Relaxed structures: P-3m1 Er2O2Se(0001) on P-3m1 Nd2O3(0001)

1 cell of Er2O2Se(0001) on 1 of Nd2O3(0001), with [1-210] along [11-20]; the film is strained by +2.0% and +2.0% in the plane and −1.4% along its normal. The learned potential PET-MAD placed the film on the substrate, for up to three pairs of terminations. DFT then relaxed up to 6 Å on each side of the interface, with the rest of the substrate held and the rest of the film rigid, and the same atoms of each slab alone.

The interface (6 Er, 8 Nd, 18 O and 3 Se atoms), relaxed in r2SCAN+rVV10:
35
Lattice="3.8412 0 0 -1.9206 3.3266 0 0 0 56" pbc="T T F"
O 0 2.216 6.503
Nd 1.919 1.106 7.185
O 0.003 0.006 8.754
Nd -0.002 2.217 10.287
O 1.922 1.11 10.982
O 0 2.218 12.792
Nd 1.921 1.109 13.435
O 0 0 14.912
Nd 0 2.218 16.39
O 1.921 1.109 17.032
O 0 2.218 18.776
Nd 1.921 1.109 19.418
O 0 0 20.896
Nd 0 2.218 22.373
O 1.921 1.109 23.015
O 0 2.218 24.763
Nd 1.921 1.109 25.411
O 0.001 0 26.893
Nd 0.001 2.218 28.376
O 1.921 1.109 29.033
O 0.001 2.217 30.736
Er 1.921 1.109 31.268
Se 0.001 0 33.199
Er 0.001 2.217 35.132
O 1.922 1.109 35.667
O 0.001 2.217 37.345
Er 1.922 1.109 37.883
Se -1.919 3.326 39.816
Er 0.001 2.217 41.749
O 1.922 1.109 42.287
O 0.001 2.217 43.964
Er 1.921 1.104 44.536
Se 1.92 3.326 46.52
Er 0.002 2.215 48.507
O 1.922 1.107 49.062

The slab of P-3m1 Nd2O3(0001) alone (8 Nd and 12 O atoms), relaxed in r2SCAN+rVV10:
20
Lattice="3.8412 0 0 -1.9206 3.3266 0 0 0 35.84" pbc="T T F"
O 0 2.216 6.519
Nd 1.919 1.106 7.202
O 0.003 0.006 8.771
Nd -0.002 2.217 10.303
O 1.922 1.11 10.998
O 0 2.218 12.809
Nd 1.921 1.109 13.451
O 0 0 14.929
Nd 0 2.218 16.406
O 1.921 1.109 17.048
O 0 2.218 18.793
Nd 1.921 1.109 19.435
O 0 0 20.912
Nd 0 2.218 22.39
O 1.921 1.109 23.032
O 0 2.218 24.785
Nd 1.92 1.109 25.433
O 0 0.001 26.914
Nd -0.002 2.22 28.424
O 1.919 1.111 29.065

The strained slab of P-3m1 Er2O2Se(0001) alone (6 Er, 6 O and 3 Se atoms), relaxed in r2SCAN+rVV10:
15
Lattice="3.8412 0 0 -1.9206 3.3266 0 0 0 32" pbc="T T F"
O 0.004 2.216 6.898
Er 1.924 1.108 7.442
Se -1.916 3.325 9.377
Er 0.005 2.216 11.316
O 1.926 1.107 11.854
O 0.005 2.216 13.531
Er 1.926 1.107 14.069
Se -1.915 3.325 16.002
Er 0.005 2.216 17.935
O 1.926 1.107 18.473
O 0.005 2.216 20.151
Er 1.925 1.103 20.722
Se -1.917 3.324 22.707
Er 0.005 2.214 24.693
O 1.926 1.106 25.249
